Crystal record: Li2Ni3As (R-3m)

Li2Ni3As was derived from Mg2Ni3As (R-3m; itself a constructed crystal) by replacing Mg by Li.

The geometry is from r2SCAN (VASP, 520 eV cutoff) under symmetry constraints. Single-point runs followed with the hybrid HSE06 (VASP). Values from the machine-learned potential PET-OMat-S and vdW-DF2 (VASP) follow a separate relaxation.

Computing times, on virtual CPUs of a shared Intel Xeon server
Method | k-points | One run
r2SCAN (VASP) | 9×9×9 | not given
r2SCAN (GPAW) | 9×9×9 | 4.2 min on 8 CPUs
vdW-DF2 (VASP) | 9×9×9 | not given
r2SCAN+rVV10 (VASP) | 9×9×9 | not given
HSE06 (VASP) | 8×8×8 | not given
PET-OMat-S | n/a | under 1 s on 1 CPU
PBEsol+DMFT (w2dynamics) | 12×12×12 | not given
One run is the wall time to compute the 6-atom cell from scratch, at fixed geometry with those k-points, plus any analysis of its bands, orbitals and charges, which differs between methods. HSE06 (VASP) takes its exact exchange from every second k-point along each axis. DMFT's k-points and times are for primitive cells, which can have fewer atoms, and one run covers its bands and all the iterations of its loop.

The properties listed below are for a state with no moment on Ni. HSE06 tends to make a metal's bands too wide and its moments too large, so a GGA is often nearer to measurement. vdW-DF2 is the second nonlocal van der Waals functional, made for molecules. The density of states is a broadened average over interpolated bands, and can be 20% or more from the value at the Fermi level itself.

The crystal is trigonal (R-3m). Its primitive cell in extended XYZ format, in Å:
6
Lattice="2.4174 1.3957 3.7249 -2.4174 1.3957 3.7249 0 -2.7914 3.7249" pbc="T T T"
Li 0 0 4.223
Li 0 0 6.952
Ni 0 -1.396 1.862
Ni 1.209 0.698 1.862
Ni -1.209 0.698 1.862
As 0 0 0

Property | r2SCAN | HSE06 | PET-OMat-S | vdW-DF2
Formation energy (eV/atom) | −0.324 | n/a | −0.313 | −0.332
Volume per atom (Å³) | 12.57 | n/a | 12.85 | 14.02
Bulk modulus (GPa) | n/a | n/a | 106 | n/a
Density of states at E_F (states/eV per atom) | 0.48 | 0.27 | n/a | 0.57

It has no band gap in r2SCAN, and the states at the Fermi level are mainly Ni d. It has none in HSE06 either. Dynamical mean-field theory (PBEsol+DMFT in w2dynamics; U = 8.5 eV and J = 0.93 eV on Ni d; a static U of 2 eV on As p) describes the paramagnet at 600 K. Such results depend on U and J, and some true Mott insulators stay metals. The paramagnet is a Fermi liquid. It has a mass enhancement of 1.5 and no large unscreened d moment.

At 0 K, PET-OMat-S finds no imaginary vibration in a supercell of 48 atoms.